Relaxed structures: TaMnSe5

In TaMnSe5, the spins of the Mn atoms were started parallel, alternating in sign from one plane of Mn to the next, or absent. Indices refer to the conventional cell of the ordered crystal (P21/m). The atoms, the lattice and the sizes of the moments relaxed in each state.

TaMnSe5 (P21/m), spins ferromagnetic, relaxed in r2SCAN+rVV10 (our DFT code):
{"group": "P2_1/m", "cell": {"a": 9.151, "b": 3.542, "c": 10.484, "beta": 115.3}, "sites": [["Mn", "2e", 0.3207, 0.75, 0.395], ["Se", "2e", 0.1098, 0.75, 0.1301], ["Se", "2e", 0.1315, 0.25, 0.4079], ["Se", "2e", 0.2168, 0.25, 0.7483], ["Se", "2e", 0.3326, 0.25, 0.0035], ["Se", "2e", 0.4781, 0.25, 0.3413], ["Ta", "2e", 0.1, 0.75, 0.8671]]}

TaMnSe5 (P21/m), spins ferromagnetic, relaxed in rVV10 (our DFT code):
{"group": "P2_1/m", "cell": {"a": 9.255, "b": 3.576, "c": 10.543, "beta": 115.48}, "sites": [["Mn", "2e", 0.3202, 0.75, 0.3952], ["Se", "2e", 0.1102, 0.75, 0.1329], ["Se", "2e", 0.1352, 0.25, 0.413], ["Se", "2e", 0.2192, 0.25, 0.7436], ["Se", "2e", 0.336, 0.25, 0.0051], ["Se", "2e", 0.4792, 0.25, 0.3439], ["Ta", "2e", 0.1028, 0.75, 0.8658]]}

TaMnSe5 (P21/m), spins ferromagnetic, relaxed in BEEF-vdW (VASP):
{"group": "P2_1/m", "cell": {"a": 9.602, "b": 3.563, "c": 10.724, "beta": 115.09}, "sites": [["Mn", "2e", 0.0687, 0.75, 0.3933], ["Se", "2e", 0.0169, 0.75, 0.1294], ["Se", "2e", 0.1316, 0.75, 0.6537], ["Se", "2e", 0.2611, 0.25, 0.4031], ["Se", "2e", 0.3213, 0.75, 0.9982], ["Se", "2e", 0.4468, 0.75, 0.2481], ["Ta", "2e", 0.2213, 0.25, 0.1309]]}

TaMnSe5 (P21/m), spins alternating (010) planes, relaxed in r2SCAN+rVV10 (our DFT code):
{"group": "P2_1/m", "cell": {"a": 9.115, "b": 3.54, "c": 10.526, "beta": 114.95}, "sites": [["Mn", "2e", 0.3322, 0.25, 0.8979], ["Se", "2e", 0.1134, 0.25, 0.6283], ["Se", "2e", 0.1401, 0.75, 0.9069], ["Se", "2e", 0.2088, 0.75, 0.2431], ["Se", "2e", 0.3284, 0.75, 0.4951], ["Se", "2e", 0.4831, 0.75, 0.8374], ["Ta", "2e", 0.0944, 0.25, 0.3647]]}

TaMnSe5 (started in P21/m), spins alternating (010) planes, relaxed in rVV10 (our DFT code):
{"group": "Pm", "cell": {"a": 9.207, "b": 3.566, "c": 10.598, "beta": 115.64}, "sites": [["Mn", "1a", 0.3409, 0, 0.4037], ["Mn", "1b", 0.6591, 0.5, 0.5962], ["Se", "1a", 0.1165, 0, 0.1327], ["Se", "1a", 0.5135, 0, 0.6623], ["Se", "1a", 0.668, 0, 0.0032], ["Se", "1a", 0.7916, 0, 0.2625], ["Se", "1a", 0.8519, 0, 0.5884], ["Se", "1b", 0.1481, 0.5, 0.4116], ["Se", "1b", 0.2084, 0.5, 0.7376], ["Se", "1b", 0.332, 0.5, 0.9968], ["Se", "1b", 0.4864, 0.5, 0.3376], ["Se", "1b", 0.8835, 0.5, 0.8674], ["Ta", "1a", 0.0955, 0, 0.8633], ["Ta", "1b", 0.9045, 0.5, 0.1367]]}

TaMnSe5 (started in P21/m), spins alternating (010) planes, relaxed in BEEF-vdW (VASP):
{"group": "Pm", "cell": {"a": 9.561, "b": 3.56, "c": 10.745, "beta": 114.68}, "sites": [["Mn", "1a", 0.942, 0, 0.5994], ["Mn", "1b", 0.0584, 0.5, 0.401], ["Se", "1a", 0.2481, 0, 0.4028], ["Se", "1a", 0.5577, 0, 0.7451], ["Se", "1a", 0.6742, 0, 0.9922], ["Se", "1a", 0.8575, 0, 0.3418], ["Se", "1a", 0.9893, 0, 0.8718], ["Se", "1b", 0.0105, 0.5, 0.1279], ["Se", "1b", 0.1429, 0.5, 0.6588], ["Se", "1b", 0.3255, 0.5, 0.0075], ["Se", "1b", 0.442, 0.5, 0.2547], ["Se", "1b", 0.752, 0.5, 0.5971], ["Ta", "1a", 0.2169, 0, 0.1338], ["Ta", "1b", 0.7829, 0.5, 0.8659]]}

TaMnSe5 (P21/m), no spin, relaxed in r2SCAN+rVV10 (our DFT code):
{"group": "P2_1/m", "cell": {"a": 9.131, "b": 3.482, "c": 9.867, "beta": 112.55}, "sites": [["Mn", "2e", 0.049, 0.75, 0.4104], ["Se", "2e", 0.0141, 0.75, 0.1426], ["Se", "2e", 0.1452, 0.75, 0.6584], ["Se", "2e", 0.2437, 0.25, 0.4143], ["Se", "2e", 0.3347, 0.75, 0.9972], ["Se", "2e", 0.4572, 0.75, 0.2591], ["Ta", "2e", 0.2252, 0.25, 0.1359]]}

TaMnSe5 (P21/m), no spin, relaxed in rVV10 (our DFT code):
{"group": "P2_1/m", "cell": {"a": 9.172, "b": 3.534, "c": 10.106, "beta": 113.78}, "sites": [["Mn", "2e", 0.0516, 0.75, 0.4123], ["Se", "2e", 0.0156, 0.75, 0.1425], ["Se", "2e", 0.1476, 0.75, 0.661], ["Se", "2e", 0.249, 0.25, 0.4177], ["Se", "2e", 0.3379, 0.75, 0.0017], ["Se", "2e", 0.4698, 0.75, 0.2681], ["Ta", "2e", 0.2317, 0.25, 0.1404]]}

TaMnSe5 (P21/m), no spin, relaxed in BEEF-vdW (VASP):
{"group": "P2_1/m", "cell": {"a": 9.681, "b": 3.507, "c": 9.975, "beta": 111.22}, "sites": [["Mn", "2e", 0.0445, 0.75, 0.4092], ["Se", "2e", 0.0119, 0.75, 0.1414], ["Se", "2e", 0.14, 0.75, 0.6557], ["Se", "2e", 0.2298, 0.25, 0.4103], ["Se", "2e", 0.3262, 0.75, 0.9969], ["Se", "2e", 0.4302, 0.75, 0.2548], ["Ta", "2e", 0.2124, 0.25, 0.1323]]}
